Relaxed structures from a DFT study of interstitial O near the interface of amorphous Al2O3 on amorphous InGaZnO4

They can include metastable forms and reference structures, such as a clean host or a free molecule. Learned potentials proposed many of the starting structures, and made any amorphous part.

A periodic cell (Al52Ga20In20O159Zn20, charge -1, net moment 1 μB), relaxed in r2SCAN:
271
Lattice="11 0 0 0 11 0 0 0 25.6374" pbc="T T T"
O 7.563 9.469 0.193
O 0.281 9.902 0.207
Ga 8.281 3.733 0.319
In 2.544 3.91 0.488
O 5.67 7.169 0.628
Zn 6.944 0.248 0.66
Zn 3.563 0.513 0.686
Ga 5.669 5.277 1.041
In 9.404 9.077 1.022
O 5.834 3.209 1.146
O 8.944 5.325 1.065
In 3.543 7.479 1.085
O 1.363 7.703 1.127
In 10.93 6.122 1.178
O 3.817 5.351 1.284
O 3.089 2.177 1.644
O 9.065 2.665 1.625
O 3.32 9.789 1.592
O 0.389 0.953 1.715
Zn 10.967 2.878 1.659
Zn 1.443 9.632 1.834
O 0.92 4.459 2.176
O 5.775 0.275 2.285
O 8.781 10.602 2.398
O 9.618 7.537 2.506
Ga 5.735 2.1 2.551
O 6.369 5.532 2.811
Zn 8.414 5.797 2.935
Ga 10.347 0.292 3.067
O 4.203 7.634 3.091
Ga 2.858 2.017 3.452
O 0.374 9.719 3.48
In 4.212 9.835 3.507
Zn 8.829 2.852 3.557
O 0.995 6.686 3.709
O 7.119 2.045 3.773
O 4.587 2.687 3.893
Zn 4.937 4.656 3.912
Ga 1.303 4.846 3.995
Ga 10.695 7.974 3.952
In 7.311 10.855 4.019
O 2.876 0.351 4.174
O 9.329 4.563 4.228
O 1.591 2.981 4.311
Zn 2.801 7.11 4.306
In 5.966 7.223 4.274
O 6.03 9.266 4.255
O 10.113 1.478 4.442
O 3.178 5.177 4.557
O 7.887 6.888 4.976
O 2.893 8.848 5.126
Zn 1.532 10.228 5.076
O 8.666 10.074 5.427
Ga 5.943 2.468 5.514
O 6.144 4.36 5.457
O 6.109 0.575 5.713
Zn 0.286 2.863 5.734
O 10.598 8.118 5.745
O 0.904 4.906 5.944
In 8.249 4.982 5.939
O 4.971 6.856 6.13
O 7.691 2.096 6.294
In 9.585 0.643 6.398
In 2.89 4.128 6.434
In 8.614 8.241 6.541
O 4.312 2.465 6.628
Zn 0.258 6.542 6.727
O 0.651 10.764 6.698
In 3.799 8.319 6.95
Zn 2.935 1.007 7.053
O 9.982 2.647 7.141
O 1.687 2.517 7.199
O 4.093 10.418 7.317
Zn 5.662 5.459 7.356
O 9.383 6.318 7.367
O 1.684 7.733 7.612
In 6.375 10.851 7.646
O 7.4 4.5 7.794
O 6.996 8.814 7.752
Ga 0.751 9.361 7.89
O 4.033 4.588 8.139
O 8.437 0.362 8.167
In 8.077 2.566 8.414
Ga 4.466 2.744 8.592
O 6.088 1.84 8.692
O 10.094 9.051 8.674
In 0.3 3.02 8.815
Zn 8.547 5.527 9.014
O 4.152 8.351 9.05
O 3.372 1.188 9.18
Ga 3.862 10.248 9.224
O 5.928 6.174 9.257
O 1.921 9.8 9.339
O 9.407 3.796 9.612
Zn 2.213 7.666 9.587
In 6.295 8.186 9.638
O 10.953 1.17 9.719
O 5.702 10.364 9.798
O 1.74 3.897 9.996
In 9.379 10.902 9.978
Zn 1.672 0.532 10.161
Ga 4.65 5.311 10.239
O 8.312 7.065 10.235
Ga 9.977 7.898 10.162
O 4.58 3.439 10.408
O 0.487 6.932 10.401
Zn 6.147 1.221 10.572
O 8.077 1.45 10.609
O 3.18 6.433 10.743
Ga 2.922 2.998 11.189
O 9.764 9.363 11.336
In 9.201 2.843 11.634
In 1.262 5.347 11.581
O 2.219 1.41 11.755
O 3.374 9.368 11.824
Zn 7.499 6.242 11.932
O 5.427 5.931 11.968
Ga 4.227 7.507 11.956
O 5.888 8.494 11.967
O 5.235 1.211 12.246
O 10.959 3.71 12.153
O 8.143 4.514 12.393
Zn 5 10.322 12.397
O 2.852 4.238 12.524
O 10.143 1.139 12.819
Ga 0.966 1.296 13.083
Ga 9.793 8.902 13.117
O 8.301 7.713 13.219
Ga 2.285 9.118 13.32
Zn 4.379 4.904 13.389
O 0.556 8.256 13.43
O 3.269 7.352 13.498
Ga 5.936 2.036 13.693
O 0.634 5.577 13.672
O 7.783 2.184 13.83
Ga 6.695 8.424 13.756
Al 0.005 3.979 13.9
O 1.523 10.755 13.924
O 5.877 3.844 14.001
Al 7.769 4.049 14.051
O 6.264 10.18 14.066
O 1.011 2.611 14.349
O 9.489 9.908 14.604
Al 0.668 6.963 14.66
In 9.309 1.041 14.791
O 9.485 3.861 14.837
O 7.471 5.563 15.036
O 3.12 9.231 15.1
O 5.741 7.6 15.214
O 4.138 5.691 15.334
Al 3.665 7.506 15.313
O 5.317 1.438 15.378
O 10.222 7.22 15.617
Al 1.952 10.434 15.658
Al 6.194 10.92 15.666
Al 5.835 5.669 15.818
O 1.995 6.771 15.757
O 3.075 3.397 15.854
Al 8.658 6.467 16.037
Al 1.4 2.53 16.109
Al 2.495 5.053 16.111
Al 9.835 8.958 16.077
O 7.835 0.276 16.232
O 2.242 1 16.309
O 10.535 1.869 16.435
Al 4.597 2.742 16.417
O 0.707 4.263 16.381
O 8.193 8.216 16.362
O 0.474 9.656 16.378
Al 9.845 3.571 16.669
O 5.747 4.081 16.77
O 5.537 9.745 16.79
Al 6.512 8.203 16.924
O 8.073 2.784 17.217
O 8.919 5.127 17.195
O 3.977 7.671 17.29
O 6.633 6.377 17.364
Al 7.283 4.295 17.615
O 2.731 10.16 17.698
Al 7.904 1.135 17.773
Al 4.2 9.315 17.847
O 4.296 1.915 17.932
O 2.603 5.221 17.881
O 1.535 2.535 18.106
Al 0.987 9.573 18.089
Al 2.633 1.042 18.155
Al 2.756 6.887 18.339
O 10.281 3.477 18.52
Al 1.126 4.319 18.485
O 10.178 9.075 18.546
O 6.488 0.52 18.646
O 1.379 7.939 18.563
Al 10.887 1.783 18.697
O 6.747 8.492 18.706
O 9.325 0.797 18.76
O 0.093 5.745 18.831
O 0.858 0.182 18.855
Al 7.196 6.773 19.136
Al 9.453 5.028 19.209
O 7.458 4.719 19.325
O 8.931 6.818 19.342
Al 10.688 7.418 19.26
Al 5.117 1.494 19.473
O 4.556 9.336 19.632
Al 9.481 10.282 19.655
Al 6.384 9.955 19.788
O 3.338 0.868 19.894
O 3.458 6.759 19.959
O 1.827 4.264 20.296
O 5.945 6.376 20.34
O 5.988 2.785 20.446
O 0.426 1.888 20.486
O 7.993 10.162 20.511
Al 0.968 0.176 20.738
Al 6.147 4.608 20.769
Al 4.846 7.752 20.753
O 2.06 9.736 20.843
O 5.571 0.336 20.879
O 9.774 4.694 20.938
Al 2.931 5.457 21.019
O 0.112 7.449 20.986
Al 3.751 10.448 20.952
O 10.438 10.342 21.092
Al 1.292 3.022 21.441
O 6.206 8.761 21.459
O 4.36 4.552 21.597
Al 6.594 1.646 21.815
Al 0.065 5.763 21.806
Al 1.664 8.152 21.765
O 3.617 8.26 22.012
Al 7.588 9.605 22.138
O 8.26 2.328 22.241
O 1.838 6.27 22.151
O 7.182 4.844 22.283
Al 8.866 4.187 22.381
O 2.678 2.448 22.468
O 1.004 0.423 22.552
O 0.45 3.981 22.635
O 3.862 10.932 22.754
Al 4.128 3.363 22.895
Al 10.605 10.216 22.882
O 6.978 0.089 23.006
O 9.053 9.062 22.996
O 5.604 2.402 23.109
O 9.78 5.927 23.078
Al 2.468 0.858 23.306
O 0.756 8.82 23.267
O 5.014 6.417 23.563
Al 4.133 7.886 23.636
Al 6.569 5.744 23.69
Al 5.34 10.81 23.736
Al 9.267 7.443 23.759
Al 8.707 1.722 23.865
O 9.994 0.525 24.183
O 9.309 3.533 24.191
O 7.565 7.149 24.183
O 5.346 9.105 24.242
Al 0.091 3.939 24.327
O 4.035 3.46 24.662
O 2.817 8.018 24.765
O 2.157 0.549 24.97
Al 5.699 2.637 25.001
Al 1.034 8.367 25.007
O 6.677 4.588 25.069
O 5.188 0.805 25.206
O 7.499 1.946 25.167
O 0.979 5.154 25.211
O 10.253 7.648 25.221
Al 6.544 8.207 25.195
O 0.582 2.581 25.341
Al 0.446 0.741 25.495

A periodic cell (Al52Ga20In20O159Zn20, charge -1, net moment 1 μB), relaxed in r2SCAN:
271
Lattice="11 0 0 0 11 0 0 0 25.6374" pbc="T T T"
O 7.571 9.482 0.167
O 0.266 9.919 0.242
Ga 8.273 3.748 0.318
In 2.545 3.923 0.492
O 5.647 7.146 0.624
Zn 6.92 0.213 0.741
Zn 3.555 0.52 0.693
Ga 5.653 5.262 1.062
O 8.926 5.336 1.089
In 10.915 6.138 1.148
In 3.526 7.483 1.11
O 1.356 7.709 1.128
In 9.373 9.089 1.083
O 5.824 3.209 1.153
O 3.801 5.359 1.309
O 9.091 2.678 1.596
O 3.301 9.783 1.566
O 3.101 2.195 1.652
Zn 10.982 2.901 1.664
O 0.45 0.987 1.753
Zn 1.433 9.621 1.856
O 0.915 4.494 2.177
O 5.653 0.284 2.32
O 8.823 10.713 2.35
O 9.685 7.518 2.512
Ga 5.698 2.11 2.557
O 6.364 5.489 2.827
Zn 8.456 5.785 2.975
O 6.876 8.938 2.952
Ga 10.382 0.313 3.08
O 4.197 7.69 3.122
Ga 2.805 2.004 3.447
Zn 8.779 2.809 3.5
O 0.386 9.726 3.515
In 4.23 9.854 3.457
O 7.112 1.967 3.734
O 1.096 6.732 3.753
O 4.555 2.677 3.915
Zn 4.979 4.714 4.024
Ga 1.331 4.883 3.976
Ga 10.744 7.96 3.968
In 6.104 7.351 4.062
In 7.291 10.78 4.055
O 2.855 0.332 4.151
O 1.584 3.003 4.333
O 9.338 4.463 4.256
O 10.09 1.456 4.489
Zn 2.895 7.11 4.478
O 3.185 5.162 4.61
O 7.949 6.812 4.905
O 5.71 9.462 4.899
Zn 1.593 10.15 5.093
O 2.948 8.823 5.287
O 8.699 10.033 5.429
Ga 5.714 2.39 5.489
O 6.203 4.176 5.492
Zn 0.082 2.957 5.638
O 10.571 8.1 5.755
O 0.799 4.893 5.902
In 8.24 4.947 5.943
O 5.165 6.743 5.948
O 6.726 0.968 5.966
In 9.698 0.524 6.439
In 2.759 4.069 6.421
In 8.562 8.194 6.476
O 4.153 2.366 6.599
In 4.536 8.557 6.672
O 0.745 10.734 6.744
Zn 0.171 6.501 6.754
O 9.721 2.607 7.045
Zn 2.729 0.968 7.098
O 1.481 2.525 7.169
Zn 5.636 5.389 7.312
O 4.226 10.562 7.285
O 9.268 6.317 7.375
O 1.479 7.59 7.685
O 6.864 8.803 7.651
In 6.391 10.919 7.688
O 7.385 4.393 7.783
Ga 0.77 9.267 7.906
O 4.002 4.537 8.05
O 8.449 0.401 8.163
In 8.092 2.554 8.519
Ga 4.409 2.723 8.561
O 6.077 1.895 8.692
O 10.079 9.108 8.714
In 0.223 3.051 8.79
O 4.222 8.327 8.825
Zn 8.427 5.537 9.022
O 3.32 1.2 9.115
Ga 3.857 10.195 9.133
O 5.967 6.117 9.226
O 1.977 9.792 9.294
Zn 2.332 7.475 9.382
O 9.412 3.838 9.643
In 6.279 8.162 9.621
O 10.944 1.178 9.663
O 5.675 10.364 9.804
O 1.669 3.928 9.988
In 9.39 10.908 10.007
Zn 1.668 0.519 10.108
O 8.285 7.106 10.229
Ga 9.988 7.904 10.17
Ga 4.709 5.292 10.282
O 4.528 3.435 10.385
O 0.474 6.921 10.429
Zn 6.114 1.245 10.572
O 8.066 1.485 10.59
O 3.249 6.446 10.691
Ga 2.855 3.035 11.167
O 9.746 9.363 11.356
In 1.161 5.337 11.6
O 2.189 1.42 11.702
In 9.201 2.841 11.696
O 3.382 9.349 11.817
Ga 4.221 7.508 11.95
O 5.443 5.922 11.982
Zn 7.527 6.274 11.957
O 5.894 8.481 11.953
O 5.213 1.209 12.24
O 10.961 3.66 12.26
O 8.126 4.526 12.389
Zn 4.993 10.316 12.369
O 2.816 4.276 12.507
O 10.11 1.068 12.778
Ga 0.936 1.272 13.025
Ga 9.79 8.928 13.139
O 8.3 7.726 13.242
Ga 2.281 9.101 13.301
Zn 4.351 4.906 13.392
O 0.545 8.269 13.446
O 3.265 7.332 13.489
Ga 5.915 2.033 13.685
O 0.562 5.604 13.663
O 7.765 2.173 13.773
Ga 6.683 8.426 13.756
O 1.535 10.748 13.885
O 5.859 3.842 14.005
Al 0.054 3.977 14.046
Al 7.751 4.045 14.043
O 6.247 10.179 14.059
O 0.996 2.509 14.343
O 9.487 9.923 14.633
Al 0.643 6.975 14.668
In 9.302 1.059 14.781
O 9.438 3.784 14.841
O 7.471 5.561 15.033
O 3.114 9.222 15.09
O 5.731 7.592 15.212
O 4.124 5.684 15.336
Al 3.651 7.498 15.308
O 5.307 1.438 15.372
O 10.213 7.232 15.648
Al 1.946 10.435 15.619
O 1.984 6.769 15.746
Al 6.181 10.918 15.66
O 3.071 3.391 15.84
Al 5.826 5.666 15.807
Al 8.641 6.483 16.046
Al 1.408 2.51 16.088
O 0.668 4.256 16.117
Al 2.458 5.042 16.085
Al 9.832 8.97 16.111
O 7.817 0.304 16.22
O 2.248 0.983 16.311
Al 4.593 2.745 16.413
O 8.177 8.231 16.363
O 0.487 9.66 16.368
O 10.535 1.86 16.48
Al 9.824 3.566 16.663
O 5.744 4.082 16.768
O 5.527 9.74 16.787
Al 6.5 8.2 16.922
O 8.072 2.795 17.241
O 8.923 5.133 17.191
O 3.965 7.657 17.293
O 6.639 6.371 17.358
Al 7.277 4.311 17.616
O 2.742 10.159 17.717
Al 7.889 1.14 17.774
O 4.294 1.923 17.932
O 2.528 5.205 17.86
Al 4.198 9.301 17.854
Al 2.635 1.042 18.149
O 1.539 2.568 18.066
Al 1.002 9.58 18.076
Al 2.735 6.872 18.333
O 10.312 3.503 18.5
O 10.173 9.088 18.522
O 6.478 0.518 18.644
Al 10.878 1.779 18.634
Al 1.145 4.3 18.622
O 1.369 7.941 18.558
O 6.73 8.487 18.706
O 0.861 0.197 18.829
O 9.314 0.801 18.754
O 0.107 5.743 18.873
Al 7.192 6.774 19.14
Al 9.45 5.039 19.209
O 7.461 4.732 19.326
O 8.932 6.829 19.324
Al 10.688 7.43 19.262
Al 5.115 1.5 19.475
O 4.547 9.333 19.64
Al 9.473 10.287 19.649
Al 6.374 9.952 19.793
O 3.33 0.883 19.895
O 3.448 6.738 19.952
O 1.855 4.242 20.337
O 5.938 6.376 20.341
O 0.432 1.909 20.445
O 5.991 2.788 20.45
O 7.987 10.155 20.507
Al 0.966 0.195 20.718
Al 6.144 4.611 20.783
Al 4.835 7.75 20.757
O 2.056 9.75 20.843
O 5.561 0.339 20.876
O 9.76 4.705 20.941
O 0.1 7.474 20.991
Al 3.748 10.461 20.953
Al 2.934 5.465 21.054
O 10.438 10.359 21.079
Al 1.281 2.997 21.473
O 6.197 8.762 21.459
O 4.363 4.552 21.613
Al 6.59 1.643 21.826
Al 0.042 5.784 21.815
Al 1.653 8.171 21.777
O 3.602 8.246 22.016
Al 7.581 9.605 22.14
O 1.814 6.275 22.154
O 8.257 2.328 22.256
O 7.179 4.848 22.293
Al 8.861 4.188 22.392
O 0.998 0.464 22.529
O 2.679 2.454 22.491
O 0.422 3.973 22.636
O 3.861 10.929 22.76
Al 4.131 3.365 22.912
Al 10.599 10.242 22.876
O 6.966 0.087 23.002
O 9.051 9.072 22.986
O 5.6 2.398 23.119
O 9.766 5.946 23.084
Al 2.464 0.854 23.31
O 0.757 8.858 23.275
O 5.002 6.411 23.55
Al 4.122 7.881 23.647
Al 6.56 5.749 23.703
Al 9.252 7.462 23.774
Al 5.338 10.802 23.753
Al 8.7 1.723 23.886
O 10 0.536 24.182
O 9.303 3.542 24.202
O 7.551 7.157 24.195
Al 0.087 3.929 24.333
O 5.337 9.098 24.254
O 4.04 3.462 24.677
O 2.802 8.015 24.769
O 2.15 0.542 24.971
Al 5.704 2.626 25.012
Al 1.024 8.396 25.021
O 6.672 4.589 25.077
O 5.191 0.797 25.222
O 7.492 1.946 25.183
O 0.974 5.152 25.204
O 10.241 7.674 25.229
Al 6.534 8.209 25.225
O 0.586 2.58 25.349
Al 0.448 0.744 25.523

A periodic cell (Al52Ga20In20O159Zn20, charge -2), relaxed in r2SCAN:
271
Lattice="11 0 0 0 11 0 0 0 25.6374" pbc="T T T"
O 7.575 9.473 0.174
O 0.293 9.902 0.202
Ga 8.288 3.768 0.316
In 2.547 3.906 0.488
O 5.67 7.158 0.61
Zn 6.98 0.26 0.666
Zn 3.584 0.507 0.705
Ga 5.67 5.269 1.046
In 9.411 9.079 1.024
O 5.831 3.208 1.136
O 8.944 5.353 1.078
In 3.543 7.475 1.087
O 1.362 7.707 1.132
In 10.939 6.122 1.221
O 3.818 5.348 1.264
O 3.066 2.178 1.627
O 9.08 2.676 1.582
O 3.348 9.754 1.562
O 0.384 0.946 1.707
Zn 10.983 2.869 1.661
Zn 1.47 9.654 1.836
O 5.771 0.287 2.247
O 0.926 4.443 2.198
O 8.776 10.62 2.363
O 9.615 7.556 2.518
Ga 5.756 2.105 2.556
O 6.369 5.502 2.807
Zn 8.415 5.831 2.975
Ga 10.337 0.288 3.064
O 4.189 7.592 3.089
Ga 2.866 2.009 3.443
Zn 8.842 2.895 3.511
O 0.376 9.725 3.467
In 4.246 9.803 3.495
O 7.158 2.041 3.745
O 0.977 6.676 3.699
O 4.587 2.666 3.875
Zn 4.921 4.618 3.902
O 2.858 0.299 4.035
Ga 1.282 4.827 4.025
Ga 10.704 7.987 3.958
In 7.274 10.838 3.988
O 6.105 9.171 4.068
O 9.351 4.585 4.213
Zn 2.785 7.102 4.306
In 5.947 7.157 4.297
O 10.127 1.522 4.391
O 1.615 2.958 4.353
O 3.17 5.175 4.539
O 7.873 6.823 5
Zn 1.563 10.224 5.045
O 2.928 8.839 5.115
O 8.695 10.112 5.389
O 6.041 4.368 5.486
O 6.039 0.52 5.616
Ga 5.986 2.413 5.561
O 10.623 8.168 5.75
Zn 0.384 2.842 5.835
In 8.188 4.819 5.936
O 0.936 4.923 5.954
O 7.78 2.505 6.246
O 4.953 6.881 6.163
In 9.279 0.892 6.256
In 2.96 4.145 6.425
In 8.614 8.233 6.503
O 4.296 2.424 6.644
Zn 0.263 6.555 6.726
O 0.993 10.839 6.753
In 3.774 8.336 6.977
Zn 2.809 0.963 7.12
O 10.09 2.606 7.219
O 1.759 2.627 7.314
Zn 5.666 5.513 7.391
O 9.414 6.346 7.357
O 4.098 10.414 7.37
O 1.687 7.752 7.632
In 6.296 10.867 7.566
O 7.015 8.851 7.736
O 7.378 4.625 7.873
Ga 0.802 9.413 7.886
O 8.353 0.446 8.099
O 4.052 4.601 8.172
In 8.046 2.664 8.4
Ga 4.43 2.732 8.587
O 6.074 1.862 8.667
O 10.126 9.13 8.664
In 0.328 3.037 8.878
Zn 8.618 5.595 9.005
O 4.144 8.36 9.088
O 3.358 1.179 9.23
O 5.898 6.233 9.303
Ga 3.86 10.253 9.272
O 1.916 9.797 9.407
O 9.416 3.836 9.617
Zn 2.204 7.687 9.613
In 6.305 8.229 9.624
O 10.948 1.219 9.848
O 5.705 10.377 9.832
In 9.365 10.933 9.866
O 1.763 3.925 10.052
Zn 1.663 0.524 10.222
Ga 4.624 5.314 10.22
O 8.324 7.119 10.233
Ga 9.989 7.957 10.152
O 4.581 3.441 10.422
O 0.475 6.96 10.42
Zn 6.156 1.246 10.546
O 8.084 1.464 10.594
O 3.165 6.439 10.769
Ga 2.938 3.007 11.227
O 9.754 9.425 11.315
In 9.219 2.845 11.613
In 1.274 5.37 11.598
O 2.239 1.421 11.802
O 3.39 9.386 11.839
Zn 7.494 6.243 11.9
O 5.424 5.937 11.979
Ga 4.237 7.513 11.959
O 5.896 8.499 11.987
O 5.261 1.226 12.243
O 10.96 3.73 12.158
O 8.148 4.519 12.393
Zn 5.041 10.334 12.362
O 2.852 4.243 12.57
O 10.148 1.179 12.863
Ga 0.971 1.316 13.108
Ga 9.793 8.931 13.085
O 8.316 7.723 13.217
Ga 2.298 9.14 13.327
Zn 4.396 4.915 13.386
O 0.56 8.279 13.428
O 3.273 7.371 13.506
Ga 5.941 2.046 13.697
O 0.634 5.589 13.684
Ga 6.708 8.431 13.755
O 7.782 2.198 13.859
Al 0.002 3.99 13.897
O 1.521 10.767 13.945
O 5.882 3.855 14.021
Al 7.777 4.058 14.051
O 6.284 10.189 14.075
O 1.016 2.637 14.371
O 9.491 9.92 14.588
Al 0.677 6.984 14.654
In 9.31 1.055 14.806
O 9.493 3.879 14.851
O 7.479 5.571 15.043
O 3.119 9.241 15.118
O 5.751 7.608 15.221
O 4.142 5.703 15.346
Al 3.669 7.516 15.317
O 5.322 1.445 15.386
O 10.231 7.229 15.614
Al 1.95 10.442 15.673
Al 6.204 10.928 15.668
Al 5.84 5.675 15.819
O 1.998 6.782 15.761
O 3.08 3.407 15.873
Al 8.67 6.474 16.035
Al 9.836 8.966 16.046
Al 1.405 2.544 16.125
Al 2.503 5.067 16.118
O 7.845 0.281 16.245
O 2.241 1.009 16.322
Al 4.603 2.749 16.425
O 0.714 4.276 16.415
O 8.203 8.223 16.367
O 0.464 9.668 16.392
O 10.541 1.881 16.455
Al 9.851 3.584 16.68
O 5.751 4.09 16.781
O 5.543 9.755 16.795
Al 6.518 8.209 16.924
O 8.078 2.794 17.225
O 8.925 5.14 17.203
O 3.983 7.681 17.297
O 6.639 6.383 17.371
Al 7.289 4.307 17.619
O 2.729 10.166 17.706
Al 7.91 1.145 17.783
Al 4.202 9.325 17.848
O 4.3 1.919 17.94
O 2.612 5.234 17.89
O 1.542 2.544 18.122
Al 0.981 9.58 18.104
Al 2.634 1.049 18.166
Al 2.763 6.899 18.345
O 10.281 3.487 18.532
Al 1.129 4.332 18.483
O 1.383 7.945 18.567
O 10.19 9.085 18.586
O 6.494 0.526 18.65
Al 10.891 1.794 18.704
O 6.755 8.499 18.708
O 9.328 0.808 18.774
O 0.095 5.755 18.839
O 0.861 0.194 18.864
Al 7.201 6.782 19.14
Al 9.457 5.035 19.22
O 7.466 4.724 19.33
Al 10.691 7.427 19.274
O 8.934 6.824 19.357
Al 5.122 1.496 19.479
O 4.559 9.341 19.633
Al 9.485 10.296 19.673
Al 6.388 9.959 19.792
O 3.342 0.871 19.901
O 3.463 6.768 19.966
O 1.829 4.275 20.3
O 5.947 6.379 20.338
O 5.999 2.786 20.445
O 0.429 1.899 20.497
O 7.995 10.17 20.519
Al 0.972 0.187 20.75
Al 6.152 4.61 20.77
Al 4.852 7.755 20.759
O 2.058 9.741 20.843
O 5.574 0.338 20.879
O 9.783 4.695 20.947
Al 2.936 5.463 21.021
O 0.119 7.452 20.997
Al 3.752 10.447 20.958
O 10.439 10.362 21.109
Al 1.3 3.033 21.447
O 6.214 8.761 21.456
O 4.365 4.549 21.586
Al 6.601 1.644 21.82
Al 0.074 5.767 21.818
Al 1.669 8.16 21.775
O 3.623 8.277 22.013
Al 7.592 9.606 22.145
O 8.267 2.329 22.244
O 1.85 6.279 22.157
O 7.187 4.849 22.281
Al 8.868 4.193 22.387
O 2.687 2.452 22.466
O 1.016 0.429 22.562
O 0.469 3.997 22.645
O 3.868 10.936 22.754
Al 4.136 3.367 22.892
Al 10.611 10.223 22.896
O 6.973 0.085 23.003
O 9.059 9.065 22.997
O 5.612 2.41 23.103
O 9.782 5.935 23.08
Al 2.48 0.866 23.317
O 0.761 8.825 23.271
O 5.014 6.413 23.528
Al 4.133 7.88 23.637
Al 6.57 5.749 23.689
Al 5.341 10.804 23.742
Al 9.269 7.448 23.768
Al 8.72 1.734 23.873
O 9.999 0.529 24.183
O 9.317 3.544 24.185
O 7.563 7.156 24.174
O 5.345 9.099 24.241
Al 0.098 3.946 24.336
O 4.041 3.465 24.655
O 2.811 7.995 24.757
O 2.172 0.548 24.977
Al 5.702 2.63 25
Al 1.034 8.361 25.016
O 6.689 4.595 25.064
O 5.188 0.809 25.195
O 7.501 1.947 25.157
O 0.973 5.158 25.233
O 10.255 7.65 25.224
Al 6.548 8.211 25.201
O 0.591 2.578 25.328
Al 0.459 0.74 25.499
